Relaxed structures from a DFT study of an O vacancy near the interface of monoclinic HfO2(001) on amorphous SiO2

They can include metastable forms and reference structures, such as a clean host or a free molecule. Learned potentials proposed many of the starting structures, and made any amorphous part.

A periodic cell (Hf100O355Si78, charge -1, net moment 1 μB), relaxed in HSE06:
533
Lattice="11.5873 11.5557 0 -11.3424 11.5557 0 0 0 26.6217" pbc="T T T"
O -0.968 1.836 0.112
O 0.525 4.088 0.059
O 2.876 8.651 0.101
O -3.529 8.839 0.108
O 7.937 8.841 0.104
O -8.015 11.334 0.09
O 3.451 11.331 0.096
O -0.847 13.398 0.115
O 0.645 15.644 0.057
O 2.998 20.205 0.09
O 1.177 6.745 0.218
O 1.3 18.297 0.212
O -5.182 15.715 0.311
O 6.283 15.712 0.316
O -1.835 5.303 0.524
O 0.585 9.316 0.518
O -8.56 13.862 0.515
O 2.901 13.86 0.518
O -1.721 16.861 0.513
O 0.71 20.867 0.509
O -3.894 11.823 0.626
O 7.578 11.819 0.625
Hf -5.782 11.413 0.682
Hf 5.688 11.411 0.683
O -6.015 7.022 0.763
O 5.453 7.024 0.759
Hf 3.545 6.788 0.954
Hf -1.469 9.018 0.98
Hf 3.663 18.344 0.955
Hf -1.346 20.574 0.972
Hf 0.785 2.237 1.226
Hf 0.905 13.792 1.228
Hf -3.705 4.49 1.258
Hf -3.584 16.046 1.255
Hf -2.222 12.346 1.413
Hf 9.247 12.348 1.412
Hf -6.616 14.755 1.387
Hf 4.851 14.754 1.398
Hf 0.128 5.591 1.59
Hf -9.06 10.105 1.552
Hf 2.407 10.105 1.562
Hf 0.247 17.148 1.584
Hf -4.646 7.995 1.68
Hf 6.821 7.997 1.677
O 3.618 4.909 1.762
O -10.147 11.875 1.78
O 1.317 11.875 1.783
O -3.031 14.244 1.818
O 8.436 14.244 1.821
O 3.74 16.463 1.762
O -5.612 9.735 1.888
O 5.853 9.736 1.888
O -0.837 7.356 2.01
O -0.717 18.912 2.003
O -1.337 10.692 2.408
O 10.129 10.693 2.401
O -5.875 13.011 2.357
O 5.593 13.008 2.366
O 0.909 3.78 2.547
O -3.721 6.17 2.469
O 1.03 15.337 2.545
O -3.599 17.728 2.465
O -8.181 8.361 2.566
O 3.286 8.359 2.573
O -0.641 1.748 2.742
O -2.849 8.67 2.72
O 8.616 8.672 2.719
O -0.52 13.304 2.742
O 1.676 6.271 2.827
O -7.607 10.967 2.779
O 3.858 10.966 2.787
O -5.04 15.578 2.828
O 6.427 15.575 2.832
O 1.798 17.829 2.819
O -1.14 5.117 3.23
O -7.798 14.413 3.225
O 3.669 14.413 3.231
O -1.019 16.675 3.224
O 1.251 9.741 3.277
O -3.198 12.116 3.288
O 8.269 12.116 3.288
O 1.373 21.297 3.269
O -5.577 7.584 3.494
O 5.889 7.584 3.491
Hf 2.624 4.62 3.7
Hf -1.97 6.971 3.715
Hf -6.628 9.353 3.746
Hf -11.125 11.56 3.658
Hf 0.337 11.56 3.66
Hf 7.272 13.849 3.696
Hf -4.194 13.852 3.69
Hf 2.743 16.178 3.698
Hf -1.849 18.529 3.712
Hf 4.839 9.351 3.751
Hf -7.37 12.614 4.029
Hf 4.096 12.612 4.036
Hf 1.774 7.933 4.138
Hf -2.797 10.302 4.104
Hf 8.67 10.302 4.103
Hf 1.893 19.49 4.133
Hf -0.602 3.355 4.164
Hf -5.147 5.692 4.182
Hf -0.482 14.912 4.16
Hf -5.024 17.248 4.179
O -9.403 12.348 4.409
O 2.062 12.348 4.41
O -2.604 3.04 4.512
O 4.325 5.39 4.483
O -4.809 10.032 4.455
O 6.659 10.031 4.46
O -2.484 14.601 4.504
O 4.446 16.947 4.48
O -0.235 7.557 4.568
O -0.114 19.116 4.563
O -0.916 10.556 5.048
O 10.55 10.558 5.047
O -5.479 12.875 5.029
O 5.989 12.875 5.037
O 1.311 3.64 5.105
O -3.244 5.932 5.121
O 1.433 15.195 5.101
O -3.122 17.49 5.116
O -7.819 8.253 5.157
O 3.649 8.253 5.162
O -0.305 1.47 5.339
O -7.085 10.725 5.344
O -0.185 13.025 5.334
O 2.074 6.077 5.42
O -2.506 8.384 5.371
O 4.385 10.723 5.351
O -4.732 15.337 5.384
O 6.734 15.335 5.39
O 2.194 17.635 5.412
O -2.384 19.943 5.371
O 1.369 8.967 5.925
O -3.181 11.293 5.926
O 8.286 11.298 5.926
O -7.743 13.606 5.896
O 3.723 13.601 5.904
O 1.489 20.527 5.918
O -0.96 4.384 5.961
O 5.962 6.593 6.05
O -0.84 15.939 5.957
O -5.505 6.59 6.051
Hf 1.6 1.739 6.289
Hf -0.606 8.616 6.346
Hf -5.18 10.959 6.294
Hf 6.289 10.958 6.301
Hf 1.72 13.294 6.286
Hf -2.857 15.612 6.349
Hf -0.485 20.176 6.345
Hf -2.977 4.055 6.353
Hf 3.936 6.355 6.383
Hf 4.055 17.912 6.379
Hf -8.353 9.655 6.747
Hf -1.434 11.974 6.714
Hf 10.034 11.973 6.718
Hf -6.02 14.309 6.717
Hf 5.447 14.306 6.723
Hf 0.782 5.062 6.799
Hf -3.759 7.345 6.796
Hf 3.116 9.651 6.752
Hf 0.901 16.622 6.792
Hf -3.637 18.902 6.796
O -9.323 11.444 7.036
O 2.144 11.441 7.035
O 4.376 4.535 7.146
O -4.747 9.118 7.093
O 6.721 9.121 7.102
O -2.376 13.786 7.117
O 9.098 13.79 7.134
O 4.494 16.087 7.14
O -0.137 6.854 7.241
O -0.02 18.413 7.234
O -0.579 10.273 7.64
O -5.131 12.604 7.646
O -0.458 21.831 7.644
O 1.659 3.35 7.717
O 6.336 12.601 7.659
O 1.78 14.908 7.71
O -2.887 5.649 7.773
O -7.46 7.956 7.764
O 4.011 7.952 7.769
O -2.763 17.209 7.766
O 0.111 1.287 7.949
O -6.672 10.514 7.923
O 4.793 10.513 7.934
O 0.234 12.842 7.94
O 2.46 5.908 8.049
O -2.102 8.182 8.027
O -4.315 15.179 7.991
O 7.149 15.175 7.995
O 2.579 17.468 8.039
O -1.982 19.746 8.031
O 2.025 9.297 8.514
O -2.501 11.638 8.518
O 8.957 11.634 8.519
O -7.057 13.986 8.526
O 4.411 13.985 8.539
O 2.14 20.857 8.507
O -0.301 4.701 8.622
O -0.172 16.267 8.615
O -4.792 7.029 8.677
O 6.676 7.031 8.68
Hf -5.791 8.803 8.937
Hf 5.675 8.8 8.948
Hf -10.364 11.116 8.879
Hf 1.099 11.11 8.87
Hf -3.426 13.428 8.901
Hf 8.043 13.423 8.906
Hf 3.338 4.204 8.986
Hf 3.453 15.761 8.976
Hf -1.222 6.506 9.075
Hf -1.106 18.065 9.073
Hf 4.833 12.148 9.288
Hf -6.63 12.154 9.281
Hf 0.174 2.89 9.386
Hf -4.359 5.202 9.443
Hf -2.076 9.825 9.354
Hf 9.388 9.827 9.364
Hf 0.29 14.45 9.371
Hf -4.233 16.757 9.447
Hf 2.505 7.546 9.467
Hf 2.62 19.111 9.461
O -4.065 9.533 9.708
O 7.399 9.539 9.725
O -8.627 11.818 9.654
O 2.838 11.813 9.658
O -1.697 14.015 9.833
O -1.816 2.43 9.869
O 0.543 7.087 9.928
O -6.238 16.438 9.871
O 5.222 16.442 9.861
O 0.658 18.654 9.925
O -0.189 10.122 10.188
O -4.745 12.396 10.235
O -0.074 21.693 10.2
O 2.035 3.178 10.313
O 6.717 12.397 10.255
O 2.156 14.733 10.303
O -2.493 5.368 10.398
O -7.026 7.731 10.387
O 4.437 7.736 10.394
O -2.37 16.938 10.39
O 0.482 0.993 10.548
O -6.318 10.223 10.504
O 5.147 10.226 10.517
O 0.6 12.542 10.535
O -3.992 14.845 10.531
O 7.47 14.84 10.532
O 2.963 17.155 10.639
O 2.849 5.593 10.657
O -1.755 7.898 10.725
O -1.638 19.476 10.725
O -7.012 13.178 11.044
O 2.122 8.81 11.119
O -2.474 10.91 11.126
O 8.979 10.949 11.137
O 4.447 13.172 11.066
O 2.248 20.373 11.111
O -0.078 15.42 11.246
O -0.197 3.855 11.263
O -4.745 6.101 11.508
Hf -8.997 12.771 11.532
Hf 2.45 12.756 11.525
O -4.618 17.665 11.515
Hf -2.233 3.614 11.589
Hf -4.395 10.446 11.595
Hf 7.07 10.455 11.605
Hf -2.119 15.153 11.591
Hf 4.835 17.475 11.63
Hf 4.722 5.888 11.657
Hf 0.129 8.217 11.725
Hf 0.251 19.8 11.715
Hf -0.685 11.501 11.812
Hf 10.769 11.531 11.831
Hf -5.197 13.737 11.807
Hf 6.257 13.752 11.796
Hf 3.868 9.444 11.904
Hf -7.588 9.465 11.908
Hf 1.679 16.142 12.034
Hf 1.583 4.568 12.067
O -8.448 11.125 12.319
O 3.03 11.124 12.326
Hf -3.053 7.014 12.386
O -3.94 8.737 12.353
O 7.523 8.752 12.363
Hf -2.924 18.578 12.383
O -6.31 15.402 12.507
O 5.133 15.409 12.489
O 1.474 6.855 12.605
O 1.591 18.419 12.584
O -0.431 9.807 12.705
O -1.678 13.194 12.681
O -0.322 21.387 12.704
O -4.102 12.196 12.812
O 9.76 13.201 12.799
O 2.666 14.438 12.844
O 2.587 2.878 12.863
O 7.332 12.222 12.88
O -7.448 7.688 12.991
O 4.023 7.683 13.001
O -3.684 14.575 13.037
O 7.737 14.62 13.041
O -2.114 4.924 13.089
O -5.999 10.492 13.079
O 5.46 10.504 13.092
O -10.646 12.206 13.145
O 0.817 12.181 13.147
O -2 16.504 13.068
O -0.983 7.047 13.181
O -0.852 18.62 13.168
O 3.296 5.371 13.295
O 3.41 16.935 13.28
O -6.523 13.12 13.548
Si 4.119 14.659 13.541
Si 2.737 6.865 13.615
Si -3.031 13.19 13.612
O 4.905 13.153 13.594
Si 8.373 13.257 13.648
Si -7.295 14.633 13.596
O 0.585 16.32 13.645
Si 2.848 18.431 13.596
O 0.469 4.755 13.662
Si -0.88 5.559 13.944
Si -0.763 17.129 13.927
Si 5.157 11.608 14.237
O 1.62 9.809 14.274
Si -6.243 11.601 14.254
O 1.735 21.377 14.258
O -3.427 6.901 14.351
O -3.265 18.496 14.358
Si -10.626 11.282 14.462
Si 0.824 11.259 14.467
O 2.331 7.406 15.083
O -0.667 10.974 15.068
O 10.799 11.016 15.058
O -7.509 11.075 15.071
O 3.924 11.065 15.08
O -7.359 14.985 15.105
O 4.013 15.059 15.057
O 2.446 18.974 15.068
O -2.956 13.045 15.192
O 8.32 13.241 15.271
O -5.118 11.805 15.351
O 6.26 11.817 15.385
O -1.07 5.357 15.539
Si 1.629 8.793 15.549
O -0.941 16.937 15.525
Si 1.768 20.375 15.542
O -2.476 9.038 15.551
O 8.993 9.095 15.568
O -9.815 11.97 15.695
O 1.63 11.964 15.706
Si -3.271 7.627 15.766
Si -3.12 19.22 15.773
O 0.089 8.622 15.97
Si -1.11 9.732 16.021
O 0.227 20.221 15.984
Si -0.968 21.33 16.022
Si 7.01 12.952 16.236
Si -4.415 13.09 16.167
Si 2.892 11.135 16.303
Si -8.535 11.166 16.295
O -4.725 7.875 16.399
O 6.766 7.89 16.404
O 6.12 14.306 16.439
Si 4.724 15.145 16.489
Si -6.723 15.119 16.637
O 4.555 5.241 16.682
O -8.972 9.629 16.668
O 2.455 9.611 16.688
O 4.883 16.722 16.771
O -2.521 6.805 16.973
O -2.337 18.425 16.977
Si -1.266 5.801 17.078
Si -1.108 17.388 17.063
O -1.253 10.255 17.524
O 10.238 10.34 17.513
O 3.65 14.539 17.518
O -8.098 14.629 17.482
O 0.056 6.56 17.602
O -6.913 7.714 17.647
O 4.535 7.769 17.628
O -7.948 11.945 17.559
O 3.514 11.898 17.569
O -4.137 12.358 17.642
O 0.248 18.112 17.568
O 7.321 12.344 17.7
Si -5.406 8.336 17.773
Si 6.046 8.342 17.761
O 6.268 9.932 17.848
Si 4.121 6.206 17.875
O -5.181 9.913 17.869
Si 4.3 17.714 17.919
O 2.72 17.553 18.107
O -1.487 4.621 18.211
O 2.552 6.124 18.163
O -1.337 16.215 18.197
Si -8.365 13.316 18.342
Si 3.179 13.266 18.373
O 1.411 1.618 18.711
Si -4.472 11.146 18.651
Si 7.001 11.086 18.702
O 1.606 13.295 18.694
Si 1.119 6.384 18.796
Si 1.301 17.918 18.766
Si -1.462 10.609 19.07
Si 10.024 10.561 19.083
O 4.933 5.7 19.187
O -4.834 7.693 19.165
O 6.618 7.725 19.162
O 5.063 17.226 19.255
O 8.422 10.645 19.355
O -3.051 10.733 19.358
O -0.625 11.951 19.389
O 10.772 11.909 19.525
O 1.434 19.262 19.632
Si -0.787 4.351 19.681
O 0.617 5.152 19.714
O 1.18 7.719 19.675
O 4.073 13.301 19.7
O -7.45 13.364 19.668
Si -0.657 15.932 19.67
O 0.754 16.728 19.712
O -5.574 11.459 19.797
Si 0.478 13.03 19.831
Si 0.321 1.437 19.881
O 5.931 11.408 19.866
O -0.631 20.904 19.915
O -0.495 2.812 20.02
Si -5.351 6.442 20.04
Si 6.088 6.452 20.005
O -0.801 9.449 19.996
O -0.349 14.393 20.004
O -4.121 5.452 20.313
O -4.013 17.031 20.289
O -9.693 10.125 20.446
Si 0.638 8.941 20.533
O 1.769 10.113 20.469
Si 0.82 20.462 20.492
Si -6.583 12.399 20.615
Si 4.913 12.348 20.683
O -1.705 4.864 20.914
O -1.592 16.433 20.893
O -10.22 12.543 21.239
O 1.271 12.55 21.184
O 5.412 6.84 21.441
Si -3.167 5.015 21.538
O -6.021 6.834 21.474
O 3.768 11.542 21.537
O -7.701 11.571 21.497
O -5.571 13.303 21.482
O 5.918 13.274 21.53
Si -3.061 16.587 21.51
Si -9.293 11.238 21.57
Si 2.163 11.236 21.577
O -6.158 15.778 21.98
O 5.328 15.761 21.995
O 0.654 20.027 22.05
O 0.495 8.497 22.088
O -3.636 15.171 22.111
O 7.847 15.152 22.138
Si -5.136 14.575 22.341
Si 6.348 14.563 22.374
Si 5.004 5.731 22.541
Si 5.143 17.271 22.561
O -3.073 17.765 22.65
O -3.19 6.194 22.674
O -9.736 10.587 23.013
O 1.696 10.623 23.027
O 3.522 5.853 23.111
O 3.654 17.394 23.111
Si 0.734 9.349 23.432
Si 0.872 20.882 23.403
O -5.475 5.856 23.849
O -5.36 17.432 23.822
O -5.301 14.042 23.875
O 6.175 14.041 23.907
Si -4.076 6.616 23.978
O -0.69 9.826 24
Si -3.957 18.18 23.956
O -0.558 21.372 23.955
O -4.346 8.179 24.249
O 7.119 8.187 24.24
O -1.224 12.268 24.35
O 10.259 12.257 24.338
O -0.235 2.988 24.426
O 1.708 4.671 24.371
O -0.108 14.542 24.423
O 1.83 16.228 24.368
O -3.193 10.423 24.508
O 8.286 10.418 24.497
Si 3.215 5.183 24.56
O 1.34 8.421 24.607
O -7.821 13 24.586
O 3.649 12.995 24.595
Si 3.336 16.735 24.564
O 1.455 19.957 24.594
O -0.751 5.504 24.764
Si -1.671 10.781 24.824
Si 9.813 10.766 24.803
O -0.63 17.059 24.757
Si -6.539 13.996 24.888
Si 4.926 13.994 24.906
O -7.2 15.457 24.929
O 4.26 15.452 24.937
Si 0.33 4.359 25.071
Si 0.452 15.916 25.069
Si -0.371 1.615 25.214
Si -0.252 13.174 25.218
O -3.317 6.034 25.289
Si -4.195 9.417 25.298
Si 7.277 9.421 25.291
O -3.196 17.593 25.265
O 3.439 6.221 25.717
O -5.525 10.198 25.722
O 5.949 10.207 25.715
O -10.212 12.641 25.682
O 1.25 12.636 25.682
O 3.563 17.777 25.716
Si -1.783 6.216 25.775
Si -1.667 17.772 25.763
O -1.325 7.719 26.017
Si -8.575 12.662 25.981
Si 2.886 12.657 25.987
O -1.205 19.275 26.008
Si 1.379 8.224 26.203
Si 1.502 19.775 26.191
O -1.507 10.776 26.441
O 9.973 10.763 26.421
O -6.135 13.393 26.359
O 5.33 13.391 26.375
